Relaxed crystal structures

TiCoSi (P-62m), relaxed in r2SCAN:
{"group": "P-62m", "cell": {"a": 6.063, "c": 3.629}, "sites": [["Ti", "3f", 0.431, 0, 0], ["Co", "3g", 0.7543, 0, 0.5], ["Si", "1a", 0, 0, 0], ["Si", "2d", "1/3", "2/3", 0.5]]}

NaTi2Cl6 (P-31m), relaxed in r2SCAN:
{"group": "P-31m", "cell": {"a": 6.263, "c": 6.243}, "sites": [["Na", "1a", 0, 0, 0], ["Ti", "2d", "1/3", "2/3", 0.5], ["Cl", "6k", 0.3512, 0, 0.2736]]}

TiCoGe (P-62m), relaxed in r2SCAN:
{"group": "P-62m", "cell": {"a": 6.268, "c": 3.61}, "sites": [["Ti", "3f", 0.4206, 0, 0], ["Co", "3g", 0.752, 0, 0.5], ["Ge", "1a", 0, 0, 0], ["Ge", "2d", "1/3", "2/3", 0.5]]}

TiFeP (Pnma), relaxed in r2SCAN:
{"group": "Pnma", "cell": {"a": 6.109, "b": 3.434, "c": 7.188}, "sites": [["Ti", "4c", 0.0342, 0.25, 0.169], ["Fe", "4c", 0.1357, 0.25, 0.5633], ["P", "4c", 0.2606, 0.25, 0.8688]]}

TiFeP (P-62m), relaxed in r2SCAN:
{"group": "P-62m", "cell": {"a": 6.194, "c": 3.383}, "sites": [["Ti", "3f", 0.4076, 0, 0], ["Fe", "3g", 0.7462, 0, 0.5], ["P", "1a", 0, 0, 0], ["P", "2d", "1/3", "2/3", 0.5]]}

TiCr5 (Cmmm), relaxed in r2SCAN:
{"group": "Cmmm", "cell": {"a": 4.268, "b": 12.788, "c": 2.994}, "sites": [["Ti", "2a", 0, 0, 0], ["Cr", "2c", 0.5, 0, 0.5], ["Cr", "4i", 0, 0.334, 0], ["Cr", "4j", 0, 0.1713, 0.5]]}

Cr (Im-3m), relaxed in r2SCAN:
{"group": "Im-3m", "cell": {"a": 2.963}, "sites": [["Cr", "2a", 0, 0, 0]]}

CrTiSe4 (P2/m), relaxed in r2SCAN:
{"group": "P2/m", "cell": {"a": 6, "b": 3.54, "c": 6.231, "beta": 90.34}, "sites": [["Cr", "1a", 0, 0, 0], ["Ti", "1e", 0.5, 0.5, 0], ["Se", "2m", 0.3308, 0, 0.7541], ["Se", "2n", 0.1617, 0.5, 0.2401]]}
